Relaxed structures: In0.4375Al0.5625As/AlAs on GaAs(001)

Each layer is strained to the substrate's lattice, and an alloy is one quasirandom cell.

A superlattice of the two layers (Al38As48In10), relaxed in r2SCAN:
96
Lattice="7.9917 0 0 0 7.9917 0 0 0 35.1429" pbc="T T T"
Al 4.011 4.008 0.785
In 7.965 4.008 0.819
Al 4.012 7.977 0.824
In 7.967 7.978 0.825
As 2.108 4.085 2.28
As 2.093 7.903 2.316
As 5.89 0.003 2.396
As 5.87 3.991 2.361
In 2.048 2.014 3.838
Al 5.944 2.013 3.802
Al 2.044 5.978 3.794
Al 5.947 5.978 3.789
As 7.988 5.896 5.145
As 7.875 2.095 5.271
As 3.999 5.993 5.279
As 4.12 1.996 5.407
Al 4.024 4.03 6.75
Al 7.952 4.034 6.739
Al 4.03 7.955 6.751
In 7.95 7.954 6.753
As 2.001 4.001 8.098
As 2.107 0.001 8.2
As 5.978 4.112 8.217
As 5.873 7.884 8.32
In 2.07 2.03 9.799
In 5.935 2.027 9.795
In 2.064 5.968 9.804
Al 5.94 5.971 9.799
As 7.889 5.987 11.21
As 0.006 2.003 11.33
As 4.117 5.972 11.435
As 4.005 2.014 11.555
Al 4.034 4.028 12.931
In 7.95 4.035 12.905
Al 4.034 7.956 12.897
In 7.952 7.951 12.891
As 2.088 4.118 14.377
As 2.094 7.869 14.359
As 5.899 3.998 14.507
As 5.894 7.988 14.489
In 2.029 1.993 15.863
Al 5.963 1.993 15.91
Al 2.029 5.998 15.904
Al 5.964 5.998 15.915
As 0.003 5.998 17.305
As 4.084 1.996 17.449
As 7.906 1.995 17.38
As 3.993 5.996 17.373
Al 4.008 4.013 18.813
Al 7.979 4.013 18.766
Al 4.008 7.975 18.816
Al 7.979 7.976 18.772
As 1.986 3.998 20.197
As 6.006 4.014 20.227
As 1.986 7.99 20.201
As 6.005 7.974 20.23
Al 1.992 1.998 21.623
Al 6 1.999 21.629
Al 1.992 5.993 21.628
Al 6 5.993 21.661
As 3.994 1.998 23.046
As 0.002 1.998 23.054
As 0.009 5.993 23.067
As 3.988 5.993 23.059
Al 0.003 0.003 24.479
Al 3.994 0.003 24.478
Al 0.003 3.993 24.479
Al 3.994 3.993 24.478
As 1.996 0.001 25.901
As 5.997 0 25.898
As 1.996 3.994 25.901
As 5.997 3.995 25.897
Al 1.992 1.998 27.321
Al 6.001 1.998 27.321
Al 1.992 5.993 27.321
Al 6 5.993 27.321
As 3.995 1.998 28.724
As 3.995 5.993 28.728
As 0.002 1.999 28.757
As 0.001 5.992 28.76
Al 3.993 0.002 30.139
Al 3.994 3.993 30.143
Al 0.003 0.002 30.184
Al 0.003 3.993 30.19
As 2.023 0.002 31.588
As 5.97 0.008 31.575
As 2.024 3.993 31.595
As 5.969 3.987 31.582
Al 2.039 1.994 33.021
Al 5.954 1.994 33.014
Al 2.04 5.997 33.014
Al 5.956 5.997 32.982
As 7.989 1.995 34.341
As 7.978 5.995 34.311
As 3.999 1.987 34.521
As 4.016 6.003 34.491
